Relaxed structures from a DFT study of the reaction GaCl3(g) → GaCl2* + Cl* (dissociative adsorption; GaCl2 goes to the Si rest atom and Cl to the Si adatom) at an adatom and the nearest rest atom (bare Si and bare Si) on clean Si(111)-2×2 with adatoms

They can include metastable forms and reference structures, such as a clean host or a free molecule. Learned potentials proposed many of the starting structures, and made any amorphous part.

A slab (Cl3GaH12Si99), relaxed in r2SCAN+rVV10 with the first 36 atoms held:
115
Lattice="13.3149 0 0 6.6575 11.5311 0 0 0 30" pbc="T T F"
H 0 0 6
H 6.657 0 6
H 3.329 1.922 6
H 9.986 1.922 6
H 6.658 3.844 6
H 13.315 3.844 6
H 3.329 5.766 6
H 9.986 5.766 6
H 6.657 7.687 6
H 13.315 7.687 6
H 9.986 9.609 6
H 16.644 9.609 6
Si 0 0 7.49
Si 6.657 0 7.49
Si 3.329 1.922 7.49
Si 9.986 1.922 7.49
Si 6.658 3.844 7.49
Si 13.315 3.844 7.49
Si 3.329 5.766 7.49
Si 9.986 5.766 7.49
Si 6.657 7.687 7.49
Si 13.315 7.687 7.49
Si 9.986 9.609 7.49
Si 16.644 9.609 7.49
Si 2.219 0 8.275
Si 8.877 0 8.275
Si 5.548 1.922 8.275
Si 12.205 1.922 8.275
Si 2.219 3.844 8.275
Si 8.877 3.844 8.275
Si 5.548 5.766 8.275
Si 12.205 5.766 8.275
Si 8.877 7.687 8.275
Si 15.534 7.687 8.275
Si 5.548 9.609 8.275
Si 12.205 9.609 8.275
Si 2.213 0.005 10.637
Si 5.548 1.922 10.589
Si 12.209 1.922 10.637
Si 15.528 3.839 10.637
Si 8.876 3.852 10.637
Si 5.555 5.769 10.637
Si 12.205 5.766 10.586
Si 8.875 7.684 10.637
Si 15.532 7.691 10.637
Si 5.548 9.609 10.587
Si 12.213 9.606 10.637
Si 15.533 11.523 10.637
Si 4.449 0.019 11.389
Si 7.745 1.922 11.39
Si 4.449 3.825 11.389
Si 11.11 3.867 11.398
Si 14.397 5.766 11.398
Si 4.452 7.711 11.398
Si 11.109 7.663 11.398
Si 7.74 9.609 11.398
Si 17.767 11.508 11.398
Si 14.421 1.922 11.457
Si 7.769 5.769 11.457
Si 14.427 9.606 11.457
Si 4.469 0.054 13.74
Si 7.705 1.922 13.74
Si 4.469 3.79 13.74
Si 14.407 1.922 13.832
Si 11.134 3.912 13.752
Si 7.776 5.78 13.833
Si 14.345 5.765 13.751
Si 11.136 7.619 13.751
Si 4.478 7.755 13.752
Si 7.688 9.611 13.751
Si 14.433 9.595 13.832
Si 17.792 11.462 13.751
Si 9.997 1.921 14.186
Si 16.638 5.774 14.186
Si 9.98 9.599 14.186
Si 3.313 1.922 14.619
Si 6.665 3.857 14.618
Si 13.322 11.518 14.617
Si 13.315 0.005 14.672
Si 13.315 3.839 14.672
Si 9.982 5.767 14.671
Si 6.661 7.685 14.67
Si 13.319 7.691 14.67
Si 16.639 9.608 14.671
Si 10.004 1.928 16.454
Si 16.632 5.785 16.454
Si 9.975 9.599 16.454
Si 6.642 0.027 17.008
Si 3.358 1.925 17.011
Si 6.64 3.82 17.009
Si 13.229 3.971 17.08
Si 10.138 5.779 17.078
Si 13.246 7.553 17.078
Si 6.59 7.827 17.078
Si 16.795 9.602 17.078
Si 19.884 11.407 17.079
Si 8.961 0.101 17.589
Si 12.08 1.924 17.612
Si 8.96 3.749 17.591
Si 15.577 3.968 17.592
Si 5.42 5.792 17.59
Si 15.593 7.585 17.608
Si 8.937 7.796 17.609
Si 12.077 9.587 17.59
Si 8.918 11.412 17.593
Si 5.549 1.923 17.818
Si 12.205 5.767 18.201
Si 18.862 9.611 18.201
Si 9.906 1.923 18.898
Si 3.364 5.707 18.896
Si 10.022 9.673 18.897
Ga 5.558 1.92 20.213
Cl 4.529 0.125 21.013
Cl 7.635 1.917 21.003
Cl 4.53 3.713 21.018

A slab (Cl3GaH12Si99), relaxed in r2SCAN+rVV10 with the first 36 atoms held:
115
Lattice="13.3149 0 0 6.6575 11.5311 0 0 0 30" pbc="T T F"
H 0 0 6
H 6.657 0 6
H 3.329 1.922 6
H 9.986 1.922 6
H 6.658 3.844 6
H 13.315 3.844 6
H 3.329 5.766 6
H 9.986 5.766 6
H 6.657 7.687 6
H 13.315 7.687 6
H 9.986 9.609 6
H 16.644 9.609 6
Si 0 0 7.49
Si 6.657 0 7.49
Si 3.329 1.922 7.49
Si 9.986 1.922 7.49
Si 6.658 3.844 7.49
Si 13.315 3.844 7.49
Si 3.329 5.766 7.49
Si 9.986 5.766 7.49
Si 6.657 7.687 7.49
Si 13.315 7.687 7.49
Si 9.986 9.609 7.49
Si 16.644 9.609 7.49
Si 2.219 0 8.275
Si 8.877 0 8.275
Si 5.548 1.922 8.275
Si 12.205 1.922 8.275
Si 2.219 3.844 8.275
Si 8.877 3.844 8.275
Si 5.548 5.766 8.275
Si 12.205 5.766 8.275
Si 8.877 7.687 8.275
Si 15.534 7.687 8.275
Si 5.548 9.609 8.275
Si 12.205 9.609 8.275
Si 2.213 0.005 10.636
Si 5.548 1.922 10.589
Si 12.208 1.922 10.636
Si 15.528 3.839 10.636
Si 8.875 3.852 10.636
Si 5.556 5.769 10.636
Si 12.205 5.766 10.59
Si 8.875 7.685 10.636
Si 15.533 7.69 10.636
Si 5.548 9.609 10.59
Si 12.213 9.607 10.636
Si 15.533 11.523 10.637
Si 4.449 0.019 11.389
Si 7.746 1.922 11.389
Si 4.449 3.825 11.389
Si 11.108 3.866 11.4
Si 14.399 5.766 11.4
Si 4.451 7.71 11.4
Si 11.108 7.666 11.4
Si 7.742 9.609 11.4
Si 17.766 11.509 11.4
Si 14.419 1.922 11.452
Si 7.77 5.771 11.453
Si 14.427 9.604 11.452
Si 4.471 0.058 13.739
Si 7.7 1.923 13.739
Si 4.472 3.786 13.739
Si 14.407 1.923 13.824
Si 11.134 3.911 13.756
Si 7.775 5.781 13.824
Si 14.347 5.766 13.756
Si 11.135 7.62 13.755
Si 4.477 7.755 13.756
Si 7.688 9.61 13.756
Si 14.432 9.595 13.824
Si 17.792 11.463 13.755
Si 9.991 1.921 14.187
Si 16.642 5.77 14.187
Si 9.983 9.605 14.187
Si 3.307 1.922 14.615
Si 6.668 3.863 14.615
Si 13.325 11.513 14.615
Si 0.004 0.007 14.669
Si 13.318 3.839 14.669
Si 9.979 5.766 14.669
Si 6.66 7.682 14.669
Si 13.318 7.694 14.669
Si 16.636 9.61 14.669
Si 9.998 1.929 16.46
Si 16.634 5.782 16.46
Si 9.978 9.603 16.46
Si 6.641 0.029 17.002
Si 3.359 1.926 17.002
Si 6.64 3.819 17.002
Si 13.235 3.972 17.076
Si 10.135 5.774 17.076
Si 13.243 7.558 17.075
Si 6.586 7.821 17.077
Si 16.793 9.608 17.076
Si 19.891 11.407 17.076
Si 8.954 0.099 17.603
Si 12.093 1.924 17.596
Si 8.953 3.752 17.602
Si 15.577 3.962 17.602
Si 5.424 5.787 17.603
Si 15.588 7.595 17.595
Si 8.932 7.787 17.596
Si 12.082 9.591 17.602
Si 8.919 11.419 17.603
Si 5.547 1.924 17.786
Si 12.205 5.768 18.193
Si 18.862 9.611 18.193
Si 9.972 1.928 18.882
Si 3.331 5.754 18.882
Si 9.995 9.621 18.882
Ga 5.544 1.924 20.184
Cl 6.438 0.027 20.844
Cl 3.452 2.096 20.839
Cl 6.738 3.647 20.844
